Relaxed point defects in Zr3Sn7O20 (P2/c)

Each is one defect in a periodic cell, named by the atoms that it adds and removes. Nearby atoms may have rearranged, and its site needn't be the most stable one. Unless it was free, the lattice is the bulk crystal's, which may come from another functional.

One interstitial Sn atom (O160Sn57Zr24, charge +4), loosely relaxed in r2SCAN:
241
Lattice="0 11.4716 0 0.0404 5.7358 -10.4876 -24.0839 0 0.0497" pbc="T T T"
O -1.285 8.052 -10.197
O -5.86 10.878 -10.183
O -1.265 13.808 -10.194
O -5.864 16.617 -10.183
O -6.094 8.001 -10.108
O -15.468 10.909 -10.118
O -10.714 10.886 -10.07
O -1.076 10.867 -10.069
O -10.899 13.745 -10.055
O -6.091 13.74 -10.112
O -10.739 16.631 -10.064
O -15.482 16.67 -10.115
O -15.667 8.014 -9.953
O -10.892 8.002 -10.048
O -15.709 13.733 -9.999
O -20.494 13.785 -10.025
O -1.105 16.643 -10.014
O -20.475 8.04 -9.937
O -20.327 10.87 -9.889
O -20.366 16.658 -9.887
Sn -4.786 6.702 -9.27
Sn -2.438 9.569 -9.267
Sn -4.788 12.431 -9.28
Sn -2.452 15.309 -9.252
Sn -14.324 6.718 -9.153
Zr -0.011 6.822 -9.152
Sn -11.944 9.568 -9.173
Zr -7.2 9.634 -9.213
Sn -9.612 12.445 -9.153
Sn -14.312 12.471 -9.203
Zr -0.018 12.501 -9.206
Sn -11.958 15.31 -9.155
Zr -7.197 15.367 -9.213
Sn -9.61 6.705 -9.141
Zr -16.731 9.655 -9.082
Sn -19.245 12.506 -9.078
Sn -21.662 15.313 -9.068
Zr -16.767 15.389 -9.108
Sn -19.219 6.772 -8.985
Sn -21.636 9.583 -9.018
O -3.494 7.992 -8.372
O -3.662 10.882 -8.355
O -3.505 13.726 -8.387
O -13.299 5.123 -8.289
O -3.68 5.148 -8.348
O -8.31 8.009 -8.309
O -13.257 10.873 -8.343
O -8.307 13.74 -8.314
O -13.095 13.775 -8.255
O -22.956 5.135 -8.218
O -18.138 5.147 -8.165
O -8.54 5.145 -8.244
O -13.105 8.04 -8.247
O -22.946 10.879 -8.195
O -18.096 10.947 -8.155
O -8.535 10.885 -8.24
O -22.733 13.738 -8.187
O -17.912 13.758 -8.197
O -22.68 8.003 -8.142
O -17.896 8.034 -8.095
O -5.88 6.354 -7.557
O -1.292 9.184 -7.571
O -5.866 12.085 -7.558
O -1.319 14.935 -7.555
O -15.491 6.342 -7.46
O -6.097 9.231 -7.49
O -15.45 12.082 -7.531
O -6.106 14.966 -7.486
O -10.738 6.359 -7.441
O -1.061 6.37 -7.425
O -10.914 9.239 -7.427
O -20.368 12.112 -7.359
O -10.727 12.101 -7.445
O -1.081 12.108 -7.447
O -20.543 14.915 -7.362
O -15.718 14.963 -7.374
O -10.903 14.983 -7.428
O -20.309 6.343 -7.289
O -20.497 9.209 -7.279
O -15.728 9.242 -7.298
Sn -4.785 10.523 -6.652
Sn -2.463 13.397 -6.655
Zr -0.008 4.705 -6.585
Sn -4.806 4.798 -6.648
Zr -7.205 7.611 -6.585
Sn -2.434 7.652 -6.634
Sn -14.278 10.539 -6.632
Zr -0.057 10.489 -6.591
Zr -7.207 13.332 -6.59
Sn -11.958 13.422 -6.55
Sn -19.228 4.695 -6.485
Sn -14.351 4.774 -6.55
Sn -9.618 4.807 -6.523
Sn -11.983 7.667 -6.542
Sn -9.626 10.539 -6.527
Sn -19.243 10.604 -6.545
Zr -16.772 13.284 -6.506
Zr -16.755 7.543 -6.443
Sn -21.634 7.597 -6.434
Sn -21.699 13.369 -6.449
O -3.533 3.492 -5.758
O -3.49 9.235 -5.752
O -8.32 3.497 -5.693
O -3.682 6.349 -5.732
O -13.311 6.382 -5.671
O -8.321 9.238 -5.69
O -13.244 12.113 -5.688
O -3.674 12.077 -5.735
O -17.914 3.451 -5.555
O -13.115 3.476 -5.62
O -22.926 6.327 -5.569
O -8.546 6.362 -5.619
O -22.745 9.165 -5.587
O -13.119 9.221 -5.639
O -8.549 12.091 -5.612
O -22.776 3.426 -5.521
O -18.158 6.291 -5.495
O -22.935 12.039 -5.528
O -18.231 12.093 -5.492
O -17.956 9.328 -5.406
O -15.478 11.068 -5.029
O -15.513 5.201 -4.868
O -5.887 5.154 -4.931
O -6.108 8.013 -4.862
O -1.307 8.009 -4.917
O -5.881 10.883 -4.944
O -6.113 13.736 -4.865
O -1.354 13.756 -4.949
O -20.386 4.951 -4.765
O -1.097 5.104 -4.845
O -10.743 5.158 -4.821
O -10.924 8.007 -4.815
O -1.05 10.844 -4.798
O -10.744 10.882 -4.814
O -15.679 13.756 -4.783
O -10.917 13.752 -4.807
O -15.681 8.094 -4.69
O -20.607 13.656 -4.701
O -20.486 7.849 -4.609
O -20.361 10.67 -4.633
Sn -2.477 3.834 -4.029
Zr -7.218 3.896 -3.969
Sn -4.802 6.711 -4.028
Zr -7.221 9.648 -3.966
Sn -2.441 9.566 -4.01
Sn -4.803 12.433 -4.033
Sn -14.297 12.502 -3.972
Sn -11.974 3.846 -3.921
Zr -16.734 3.858 -3.875
Sn -14.34 6.697 -3.921
Sn -9.633 6.715 -3.907
Zr -0.066 6.688 -3.945
Sn -11.984 9.564 -3.931
Sn -9.641 12.446 -3.902
Zr -0.093 12.562 -3.913
Sn -21.717 3.759 -3.784
Sn -19.287 6.297 -3.775
Sn -19.206 9.184 -3.809
Sn -22.06 9.65 -3.803
Zr -16.321 9.83 -3.789
Sn -19.259 12.542 -3.768
O -8.336 2.271 -3.065
O -3.54 2.268 -3.129
O -3.69 5.152 -3.113
O -8.334 8.017 -3.071
O -3.515 7.999 -3.123
O -13.415 10.786 -3.114
O -3.688 10.878 -3.116
O -13.106 2.291 -2.998
O -22.972 5.102 -2.953
O -13.316 5.105 -3.046
O -8.553 5.156 -3.003
O -18.021 7.822 -2.985
O -13.117 8.016 -3.013
O -8.564 10.891 -2.99
O -22.766 2.244 -2.851
O -17.851 2.18 -2.926
O -22.754 7.979 -2.913
O -18.166 10.705 -2.929
O -18.152 4.955 -2.803
O -23.039 10.988 -2.846
O -15.602 11.894 -2.387
O -1.323 3.444 -2.344
O -15.532 6.309 -2.255
O -5.89 6.356 -2.313
O -1.311 9.205 -2.306
O -5.895 12.08 -2.319
O -10.918 3.504 -2.192
O -6.125 3.495 -2.243
O -1.097 6.339 -2.192
O -10.752 6.362 -2.202
O -10.946 9.247 -2.187
O -6.124 9.234 -2.245
O -20.507 9.272 -2.207
O -10.786 12.082 -2.206
O -1.14 12.095 -2.188
O -20.525 3.41 -2.094
O -15.674 3.423 -2.122
O -20.317 12.069 -2.068
O -20.373 6.267 -2.047
O -15.663 9.17 -2.047
Sn -2.48 1.927 -1.397
Sn -4.814 4.795 -1.412
Zr -7.228 7.607 -1.351
Sn -2.449 7.65 -1.398
Sn -4.809 10.526 -1.409
Zr -7.227 1.862 -1.347
Sn -11.978 1.952 -1.29
Zr -0.04 4.67 -1.3
Sn -14.362 4.773 -1.309
Sn -9.635 4.807 -1.288
Sn -11.992 7.67 -1.301
Sn -14.328 10.535 -1.271
Sn -9.653 10.536 -1.28
Zr -16.74 1.823 -1.201
Zr -16.8 7.511 -1.183
Sn -21.679 7.588 -1.198
Zr -0.117 10.466 -1.212
Sn -21.665 1.887 -1.141
Sn -19.29 4.668 -1.078
Sn -19.286 10.576 -1.028
O -3.708 0.614 -0.487
O -13.358 0.691 -0.456
O -3.536 3.5 -0.511
O -3.695 6.349 -0.49
O -13.329 6.391 -0.453
O -3.522 9.233 -0.51
O -8.58 0.624 -0.378
O -13.112 3.485 -0.389
O -8.34 3.497 -0.449
O -8.56 6.358 -0.376
O -22.695 9.233 -0.365
O -17.947 9.215 -0.371
O -13.121 9.217 -0.373
O -8.347 9.234 -0.447
O -22.992 0.62 -0.302
O -17.902 3.432 -0.284
O -22.728 3.478 -0.262
O -22.986 6.335 -0.346
O -18.186 6.31 -0.274
O -18.155 0.627 -0.232

One interstitial Sn atom (O160Sn57Zr24, charge +2), loosely relaxed in r2SCAN:
241
Lattice="0 11.4716 0 0.0404 5.7358 -10.4876 -24.0839 0 0.0497" pbc="T T T"
O -5.861 10.913 -10.197
O -5.834 16.682 -10.162
O -10.897 8.022 -10.061
O -6.057 8.01 -10.071
O -1.271 8.014 -10.143
O -15.502 10.867 -10.103
O -1.044 10.867 -10.085
O -1.261 13.742 -10.132
O -10.897 13.767 -10.113
O -15.501 16.598 -10.078
O -1.052 16.61 -10.072
O -15.731 7.995 -10.031
O -10.711 10.851 -9.989
O -15.716 13.745 -10.038
O -6.036 13.758 -10.015
O -10.757 16.631 -10.015
O -20.515 7.999 -9.95
O -20.352 10.865 -9.949
O -20.512 13.739 -9.95
O -20.349 16.599 -9.949
Sn -2.345 9.568 -9.25
Sn -4.694 12.443 -9.255
Sn -14.435 6.691 -9.195
Sn -4.738 6.73 -9.203
Sn -12.055 9.584 -9.174
Zr -7.148 9.638 -9.184
Sn -14.421 12.44 -9.213
Sn -9.634 12.48 -9.172
Sn -12.046 15.294 -9.182
Sn -2.336 15.31 -9.21
Zr -7.139 15.395 -9.187
Zr -24.02 6.763 -9.115
Sn -9.626 6.753 -9.108
Zr -16.871 9.631 -9.143
Zr -24.015 12.491 -9.12
Zr -16.868 15.362 -9.12
Sn -19.267 6.692 -9.044
Sn -21.61 9.561 -9.045
Sn -19.27 12.427 -9.045
Sn -21.609 15.3 -9.043
O -3.635 10.864 -8.381
O -13.306 5.128 -8.279
O -8.559 5.118 -8.307
O -3.665 5.132 -8.345
O -13.142 7.997 -8.342
O -3.487 8.03 -8.324
O -13.336 10.884 -8.295
O -13.13 13.728 -8.302
O -8.302 13.738 -8.3
O -3.466 13.751 -8.33
O -22.936 5.127 -8.221
O -17.946 7.99 -8.229
O -8.288 8.01 -8.229
O -22.933 10.856 -8.219
O -8.504 10.913 -8.248
O -17.95 13.736 -8.23
O -18.164 5.146 -8.126
O -22.711 8.014 -8.134
O -18.165 10.884 -8.133
O -22.708 13.749 -8.139
O -5.836 12.068 -7.58
O -5.87 6.347 -7.512
O -15.496 6.35 -7.468
O -1.066 6.357 -7.459
O -1.287 9.211 -7.523
O -15.526 12.132 -7.493
O -10.758 12.095 -7.455
O -1.052 12.091 -7.458
O -10.937 14.907 -7.474
O -1.277 14.954 -7.498
O -10.722 6.358 -7.406
O -15.784 9.233 -7.424
O -10.96 9.224 -7.449
O -6.103 9.234 -7.44
O -15.746 14.96 -7.409
O -6.112 14.965 -7.434
O -20.366 6.349 -7.328
O -20.517 9.215 -7.328
O -20.36 12.085 -7.326
O -20.522 14.953 -7.323
Sn -4.71 10.512 -6.678
Sn -9.615 4.697 -6.606
Sn -14.425 4.759 -6.571
Sn -4.751 4.772 -6.62
Sn -12.124 7.62 -6.638
Sn -2.375 7.649 -6.619
Sn -9.658 10.549 -6.623
Sn -14.517 10.575 -6.62
Zr -7.196 13.271 -6.598
Sn -12.076 13.368 -6.567
Sn -2.359 13.389 -6.624
Zr -24.021 4.738 -6.489
Zr -16.853 7.587 -6.503
Zr -7.175 7.576 -6.506
Zr -24.034 10.457 -6.499
Zr -16.886 13.351 -6.493
Sn -19.279 4.794 -6.418
Sn -21.615 7.658 -6.421
Sn -19.269 10.52 -6.422
Sn -21.62 13.387 -6.422
O -13.338 9.192 -5.798
O -3.631 12.083 -5.752
O -13.161 3.429 -5.656
O -8.323 3.418 -5.666
O -3.501 3.467 -5.712
O -8.463 6.195 -5.7
O -13.334 6.313 -5.666
O -3.667 6.351 -5.731
O -3.485 9.221 -5.723
O -17.957 3.493 -5.593
O -22.943 6.364 -5.596
O -17.944 9.222 -5.596
O -8.388 9.25 -5.573
O -13.304 12.032 -5.63
O -22.948 12.095 -5.597
O -8.616 12.067 -5.623
O -22.723 3.469 -5.516
O -18.176 6.343 -5.511
O -22.719 9.209 -5.516
O -18.174 12.074 -5.512
O -5.848 10.967 -5.038
O -10.771 4.932 -4.885
O -15.529 5.109 -4.863
O -5.864 5.149 -4.907
O -1.29 8.012 -4.909
O -11.27 8.056 -4.87
O -6.088 13.715 -4.867
O -1.305 13.743 -4.891
O -1.073 5.137 -4.836
O -15.748 7.976 -4.767
O -6.012 8.092 -4.804
O -15.523 10.877 -4.836
O -1.069 10.865 -4.833
O -10.998 13.617 -4.811
O -15.752 13.742 -4.786
O -20.372 5.134 -4.701
O -20.531 8.007 -4.702
O -10.696 10.622 -4.721
O -20.37 10.868 -4.706
O -20.533 13.737 -4.703
Sn -12.442 9.561 -4.058
Sn -4.714 12.464 -4.051
Zr -7.165 3.836 -3.982
Sn -2.382 3.838 -4.012
Sn -4.733 6.69 -4
Sn -2.374 9.563 -4.007
Sn -12.091 3.732 -3.913
Zr -16.874 3.899 -3.856
Sn -9.704 6.31 -3.896
Sn -14.456 6.643 -3.949
Zr -24.045 6.766 -3.873
Sn -9.567 8.92 -3.916
Zr -16.87 9.618 -3.868
Sn -9.658 12.429 -3.89
Zr -24.045 12.493 -3.877
Sn -14.475 12.456 -3.935
Sn -21.631 3.827 -3.802
Sn -19.284 6.699 -3.8
Sn -21.632 9.569 -3.8
Sn -19.284 12.427 -3.8
Zr -6.704 9.763 -3.67
O -3.511 2.272 -3.084
O -13.333 5.087 -3.051
O -3.665 5.116 -3.106
O -3.468 7.988 -3.105
O -8.61 10.672 -3.053
O -3.698 10.85 -3.135
O -8.27 2.141 -3.044
O -13.164 2.219 -2.995
O -17.957 2.254 -2.985
O -22.954 5.129 -2.983
O -17.955 7.989 -2.971
O -13.227 7.986 -2.991
O -22.959 10.864 -2.971
O -13.358 10.913 -2.992
O -22.737 2.278 -2.894
O -8.551 4.955 -2.912
O -18.187 5.149 -2.884
O -22.735 8.019 -2.894
O -7.899 8.179 -2.939
O -18.183 10.876 -2.889
O -5.979 11.867 -2.43
O -1.304 3.49 -2.291
O -5.873 6.291 -2.314
O -10.886 9.199 -2.291
O -1.311 9.222 -2.277
O -10.926 3.387 -2.215
O -6.078 3.419 -2.225
O -15.75 3.463 -2.158
O -15.535 6.302 -2.231
O -1.071 6.363 -2.208
O -15.747 9.206 -2.155
O -10.724 12.041 -2.168
O -15.544 12.062 -2.216
O -1.094 12.093 -2.212
O -20.546 3.478 -2.085
O -10.833 6.192 -2.095
O -20.38 6.354 -2.083
O -20.542 9.215 -2.085
O -20.377 12.085 -2.081
O -5.82 9.156 -2.027
Sn -2.367 1.95 -1.384
Sn -4.76 4.763 -1.396
Sn -2.381 7.656 -1.37
Zr -16.885 1.838 -1.253
Zr -7.166 1.825 -1.312
Sn -12.048 1.875 -1.28
Zr -24.043 4.732 -1.258
Sn -14.436 4.752 -1.319
Zr -16.87 7.563 -1.254
Sn -12.059 7.6 -1.318
Sn -14.471 10.501 -1.289
Sn -4.633 10.582 -1.301
Sn -21.641 1.915 -1.182
Sn -9.693 4.678 -1.199
Sn -19.303 4.787 -1.18
Zr -7.121 7.513 -1.22
Sn -21.64 7.657 -1.181
Zr -24.055 10.463 -1.248
Sn -19.291 10.515 -1.178
Sn -9.667 10.527 -1.164
O -3.691 0.706 -0.473
O -3.499 3.491 -0.474
O -3.689 6.369 -0.503
O -13.098 9.226 -0.466
O -22.971 0.625 -0.355
O -13.347 0.596 -0.408
O -8.56 0.616 -0.355
O -8.311 3.429 -0.402
O -17.987 3.472 -0.373
O -13.129 3.476 -0.424
O -13.348 6.337 -0.419
O -8.572 6.315 -0.375
O -22.957 6.355 -0.357
O -17.968 9.208 -0.365
O -8.298 9.226 -0.419
O -3.446 9.233 -0.432
O -18.187 0.582 -0.259
O -22.742 3.469 -0.275
O -18.188 6.323 -0.259
O -22.742 9.209 -0.273

One interstitial Sn atom (O160Sn57Zr24, charge +3, atomic moments summing to 0.8 μB), loosely relaxed in r2SCAN:
241
Lattice="0 11.4716 0 0.0404 5.7358 -10.4876 -24.0839 0 0.0497" pbc="T T T"
O -1.277 7.994 -10.153
O -5.848 10.898 -10.21
O -1.282 13.737 -10.161
O -5.852 16.652 -10.207
O -10.879 8.038 -10.054
O -6.049 8 -10.059
O -15.496 10.867 -10.073
O -1.045 10.865 -10.104
O -6.087 13.721 -10.102
O -10.889 13.788 -10.128
O -1.064 16.606 -10.099
O -15.726 8.006 -10.004
O -10.716 10.858 -9.994
O -15.717 13.744 -10.016
O -15.511 16.622 -10.016
O -10.745 16.644 -9.975
O -20.519 7.996 -9.945
O -20.356 10.866 -9.943
O -20.516 13.736 -9.948
O -20.351 16.601 -9.941
Sn -4.71 6.703 -9.251
Sn -2.334 9.559 -9.274
Sn -4.703 12.457 -9.298
Sn -2.348 15.301 -9.257
Zr -7.126 9.646 -9.188
Sn -14.429 12.433 -9.185
Sn -9.641 12.498 -9.187
Sn -12.063 15.302 -9.173
Zr -7.158 15.387 -9.214
Sn -14.423 6.724 -9.142
Zr -24.011 6.752 -9.125
Sn -9.621 6.766 -9.095
Zr -16.864 9.631 -9.107
Sn -12.044 9.571 -9.136
Zr -24.013 12.495 -9.137
Zr -16.876 15.36 -9.099
Sn -19.267 6.696 -9.032
Sn -21.611 9.558 -9.046
Sn -19.275 12.425 -9.037
Sn -21.608 15.295 -9.045
O -3.665 5.12 -8.377
O -3.629 10.87 -8.429
O -3.482 13.755 -8.356
O -13.302 5.136 -8.251
O -8.511 5.151 -8.26
O -13.094 7.989 -8.264
O -3.493 8.024 -8.346
O -13.309 10.879 -8.252
O -8.478 10.94 -8.264
O -13.131 13.725 -8.297
O -8.3 13.755 -8.311
O -22.941 5.121 -8.233
O -17.94 7.991 -8.209
O -8.289 8.029 -8.212
O -22.939 10.859 -8.234
O -17.954 13.729 -8.219
O -18.166 5.151 -8.111
O -22.718 8.014 -8.136
O -18.162 10.888 -8.116
O -22.714 13.747 -8.14
O -5.866 6.332 -7.552
O -5.83 12.067 -7.613
O -1.068 6.35 -7.476
O -1.297 9.216 -7.533
O -10.751 12.113 -7.466
O -1.056 12.088 -7.48
O -10.937 14.902 -7.473
O -6.098 14.956 -7.482
O -1.287 14.957 -7.534
O -10.693 6.34 -7.39
O -15.482 6.361 -7.422
O -15.75 9.221 -7.393
O -10.907 9.198 -7.397
O -6.116 9.231 -7.405
O -15.503 12.106 -7.447
O -15.75 14.956 -7.391
O -20.366 6.348 -7.321
O -20.523 9.216 -7.324
O -20.359 12.083 -7.318
O -20.526 14.952 -7.322
Sn -4.736 4.759 -6.651
Sn -4.67 10.521 -6.726
Sn -9.636 10.594 -6.654
Sn -2.349 13.395 -6.651
Sn -9.621 4.686 -6.596
Sn -14.428 4.762 -6.557
Zr -7.159 7.529 -6.562
Sn -12.038 7.592 -6.553
Sn -2.371 7.645 -6.643
Sn -14.469 10.535 -6.577
Zr -7.173 13.283 -6.62
Sn -12.092 13.365 -6.56
Zr -24.022 4.725 -6.504
Zr -16.862 7.585 -6.477
Zr -24.027 10.458 -6.513
Zr -16.887 13.337 -6.492
Sn -19.282 4.788 -6.41
Sn -21.617 7.657 -6.422
Sn -19.271 10.517 -6.411
Sn -21.619 13.387 -6.423
O -3.678 6.352 -5.76
O -3.622 12.086 -5.776
O -8.298 3.442 -5.667
O -3.499 3.462 -5.724
O -13.188 9.153 -5.727
O -3.503 9.209 -5.739
O -13.172 3.429 -5.647
O -17.962 3.486 -5.586
O -13.285 6.309 -5.614
O -8.528 6.272 -5.602
O -22.949 6.358 -5.612
O -17.94 9.223 -5.583
O -13.285 12.012 -5.583
O -22.951 12.091 -5.608
O -8.594 12.086 -5.606
O -22.725 3.466 -5.518
O -18.174 6.333 -5.494
O -22.727 9.202 -5.517
O -8.353 9.297 -5.514
O -18.162 12.061 -5.493
O -5.834 11.001 -5.085
O -5.877 5.164 -4.953
O -10.76 4.938 -4.87
O -1.076 5.137 -4.855
O -1.306 7.999 -4.919
O -1.075 10.864 -4.853
O -6.067 13.722 -4.888
O -1.297 13.743 -4.915
O -15.517 5.102 -4.841
O -15.737 7.979 -4.754
O -6.063 8.047 -4.812
O -10.746 10.686 -4.758
O -15.463 10.827 -4.791
O -15.769 13.732 -4.774
O -11.002 13.659 -4.816
O -20.374 5.135 -4.696
O -10.896 7.831 -4.724
O -20.534 8.004 -4.7
O -20.373 10.869 -4.703
O -20.535 13.733 -4.701
Sn -4.689 12.474 -4.063
Zr -7.125 3.832 -3.977
Sn -2.364 3.833 -4.023
Sn -4.724 6.673 -4.019
Sn -2.371 9.559 -4.032
Sn -12.115 3.755 -3.906
Sn -9.663 6.295 -3.884
Sn -14.465 6.639 -3.931
Zr -24.035 6.764 -3.889
Sn -9.634 9.181 -3.914
Sn -12.482 9.63 -3.938
Zr -6.74 9.755 -3.904
Zr -24.038 12.493 -3.887
Sn -14.496 12.47 -3.904
Sn -9.651 12.526 -3.885
Sn -21.628 3.824 -3.803
Zr -16.89 3.893 -3.85
Sn -19.286 6.698 -3.79
Sn -21.63 9.567 -3.802
Zr -16.876 9.616 -3.845
Sn -19.284 12.427 -3.791
O -3.74 10.811 -3.178
O -3.493 2.271 -3.102
O -3.678 5.104 -3.13
O -8.373 7.849 -3.105
O -3.504 7.999 -3.118
O -13.173 2.241 -2.981
O -8.238 2.173 -3.032
O -17.966 2.259 -2.965
O -22.957 5.128 -2.996
O -13.316 5.113 -3.008
O -17.95 7.985 -2.962
O -13.179 7.964 -3.015
O -8.555 10.692 -3.039
O -22.964 10.861 -2.985
O -22.739 2.277 -2.896
O -8.524 4.954 -2.907
O -18.19 5.148 -2.872
O -22.741 8.021 -2.895
O -18.191 10.871 -2.88
O -13.372 10.992 -2.891
O -5.96 11.911 -2.45
O -1.304 3.479 -2.296
O -5.903 6.305 -2.342
O -1.325 9.22 -2.295
O -10.909 9.253 -2.292
O -10.927 3.406 -2.21
O -6.058 3.419 -2.225
O -15.528 6.314 -2.203
O -1.081 6.352 -2.235
O -6.039 9.159 -2.16
O -15.577 12.074 -2.186
O -10.699 12.072 -2.165
O -1.1 12.078 -2.236
O -20.55 3.48 -2.079
O -15.756 3.472 -2.147
O -10.742 6.275 -2.147
O -20.384 6.351 -2.078
O -20.547 9.216 -2.081
O -15.741 9.214 -2.133
O -20.382 12.082 -2.077
Sn -2.368 1.926 -1.394
Sn -4.749 4.762 -1.406
Sn -2.382 7.649 -1.405
Sn -4.712 10.526 -1.375
Zr -7.136 1.815 -1.303
Sn -12.066 1.887 -1.264
Zr -24.037 4.725 -1.271
Sn -14.443 4.75 -1.295
Zr -7.191 7.505 -1.281
Sn -12.069 7.597 -1.307
Zr -24.051 10.454 -1.264
Sn -21.641 1.914 -1.182
Zr -16.898 1.859 -1.223
Sn -9.684 4.664 -1.189
Sn -19.305 4.787 -1.17
Zr -16.874 7.568 -1.234
Sn -21.64 7.657 -1.183
Sn -19.296 10.517 -1.169
Sn -14.509 10.53 -1.227
Sn -9.678 10.563 -1.13
O -3.713 0.658 -0.531
O -3.5 3.473 -0.49
O -3.696 6.365 -0.537
O -13.102 9.241 -0.464
O -8.318 9.205 -0.471
O -3.508 9.206 -0.477
O -22.976 0.617 -0.37
O -13.349 0.613 -0.357
O -8.291 3.427 -0.391
O -13.129 3.479 -0.389
O -13.337 6.331 -0.395
O -8.566 6.302 -0.375
O -22.964 6.354 -0.371
O -17.966 9.216 -0.353
O -8.534 0.611 -0.327
O -22.748 3.463 -0.275
O -17.984 3.489 -0.342
O -18.195 6.33 -0.251
O -22.75 9.201 -0.272
O -18.197 0.59 -0.249
